Relaxed crystal structures

ZrWMn (Imma), relaxed in r2SCAN:
{"group": "Imma", "cell": {"a": 5.188, "b": 5.291, "c": 7.388}, "sites": [["Zr", "4e", 0, 0.25, 0.6258], ["W", "4c", 0.25, 0.25, 0.25], ["Mn", "4a", 0, 0, 0]]}

ZrWCo4 (F-43m), relaxed in r2SCAN:
{"group": "F-43m", "cell": {"a": 6.808}, "sites": [["Zr", "4a", 0, 0, 0], ["W", "4c", 0.25, 0.25, 0.25], ["Co", "16e", 0.6244, 0.6244, 0.6244]]}

ZrWGe4 (P6422), relaxed in r2SCAN:
{"group": "P6_422", "cell": {"a": 5.007, "c": 13.601}, "sites": [["Zr", "3c", 0.5, 0, 0], ["W", "3d", 0.5, 0, 0.5], ["Ge", "6i", 0.1604, 0.3208, 0], ["Ge", "6j", 0.1644, 0.3288, 0.5]]}

Zr2WCd2 (I4/mmm), relaxed in r2SCAN:
{"group": "I4/mmm", "cell": {"a": 3.412, "c": 17.677}, "sites": [["W", "2a", 0, 0, 0], ["Zr", "4e", 0, 0, 0.4129], ["Cd", "4e", 0, 0, 0.2018]]}

ZrW4Cu (P4/nmm), relaxed in r2SCAN:
{"group": "P4/nmm", "origin": 2, "cell": {"a": 3.199, "c": 18.963}, "sites": [["Cu", "2c", 0.25, 0.25, 0.0311], ["Zr", "2c", 0.25, 0.25, 0.8833], ["W", "2c", 0.25, 0.25, 0.2114], ["W", "2c", 0.25, 0.25, 0.7088], ["W", "2c", 0.25, 0.25, 0.3768], ["W", "2c", 0.25, 0.25, 0.5422]]}

ZrW4Al (P4/nmm), relaxed in r2SCAN:
{"group": "P4/nmm", "origin": 2, "cell": {"a": 3.177, "c": 20.179}, "sites": [["Al", "2c", 0.25, 0.25, 0.0394], ["Zr", "2c", 0.25, 0.25, 0.8646], ["W", "2c", 0.25, 0.25, 0.2281], ["W", "2c", 0.25, 0.25, 0.697], ["W", "2c", 0.25, 0.25, 0.3836], ["W", "2c", 0.25, 0.25, 0.5398]]}

ZrW4Zn (P4/nmm), relaxed in r2SCAN:
{"group": "P4/nmm", "origin": 2, "cell": {"a": 3.169, "c": 20.125}, "sites": [["Zn", "2c", 0.25, 0.25, 0.0331], ["Zr", "2c", 0.25, 0.25, 0.8655], ["W", "2c", 0.25, 0.25, 0.2266], ["W", "2c", 0.25, 0.25, 0.6977], ["W", "2c", 0.25, 0.25, 0.3831], ["W", "2c", 0.25, 0.25, 0.54]]}

Zr2W7Cu3 (P4/mmm), relaxed in r2SCAN:
{"group": "P4/mmm", "cell": {"a": 3.18, "c": 18.935}, "sites": [["Cu", "1a", 0, 0, 0], ["Cu", "2h", 0.5, 0.5, 0.0636], ["Zr", "2g", 0, 0, 0.1549], ["W", "2h", 0.5, 0.5, 0.2516], ["W", "2g", 0, 0, 0.3322], ["W", "2h", 0.5, 0.5, 0.4172], ["W", "1b", 0, 0, 0.5]]}

ZrW3Zn (P4/nmm), relaxed in r2SCAN:
{"group": "P4/nmm", "origin": 2, "cell": {"a": 3.178, "c": 33.49}, "sites": [["Zn", "2c", 0.25, 0.25, 0.0201], ["Zr", "2c", 0.25, 0.25, 0.9213], ["Zn", "2c", 0.25, 0.25, 0.1314], ["Zr", "2c", 0.25, 0.25, 0.8128], ["W", "2c", 0.25, 0.25, 0.2412], ["W", "2c", 0.25, 0.25, 0.7132], ["W", "2c", 0.25, 0.25, 0.3352], ["W", "2c", 0.25, 0.25, 0.6184], ["W", "2c", 0.25, 0.25, 0.4293], ["W", "2c", 0.25, 0.25, 0.5237]]}

ZrW3Zn (P4mm), relaxed in r2SCAN:
{"group": "P4mm", "cell": {"a": 3.197, "c": 32.822}, "sites": [["Zn", "1a", 0, 0, 0], ["Zr", "1b", 0.5, 0.5, 0.0545], ["Zn", "1a", 0, 0, 0.1079], ["Zr", "1b", 0.5, 0.5, 0.1612], ["Zn", "1a", 0, 0, 0.2148], ["Zr", "1b", 0.5, 0.5, 0.2684], ["Zn", "1a", 0, 0, 0.3214], ["Zr", "1b", 0.5, 0.5, 0.3764], ["W", "1a", 0, 0, 0.4317], ["W", "1b", 0.5, 0.5, 0.4777], ["W", "1a", 0, 0, 0.527], ["W", "1b", 0.5, 0.5, 0.5741], ["W", "1a", 0, 0, 0.6224], ["W", "1b", 0.5, 0.5, 0.6703], ["W", "1a", 0, 0, 0.7184], ["W", "1b", 0.5, 0.5, 0.7663], ["W", "1a", 0, 0, 0.8146], ["W", "1b", 0.5, 0.5, 0.8618], ["W", "1a", 0, 0, 0.9107], ["W", "1b", 0.5, 0.5, 0.9553]]}

ZrW3Zn (P4/nmm), relaxed in r2SCAN:
{"group": "P4/nmm", "origin": 2, "cell": {"a": 3.176, "c": 50.222}, "sites": [["Zn", "2c", 0.25, 0.25, 0.0136], ["Zr", "2c", 0.25, 0.25, 0.9474], ["Zn", "2c", 0.25, 0.25, 0.0885], ["Zr", "2c", 0.25, 0.25, 0.8749], ["Zn", "2c", 0.25, 0.25, 0.1601], ["Zr", "2c", 0.25, 0.25, 0.8032], ["W", "2c", 0.25, 0.25, 0.233], ["W", "2c", 0.25, 0.25, 0.7367], ["W", "2c", 0.25, 0.25, 0.2956], ["W", "2c", 0.25, 0.25, 0.6734], ["W", "2c", 0.25, 0.25, 0.3583], ["W", "2c", 0.25, 0.25, 0.6103], ["W", "2c", 0.25, 0.25, 0.4212], ["W", "2c", 0.25, 0.25, 0.5472], ["W", "2c", 0.25, 0.25, 0.4842]]}
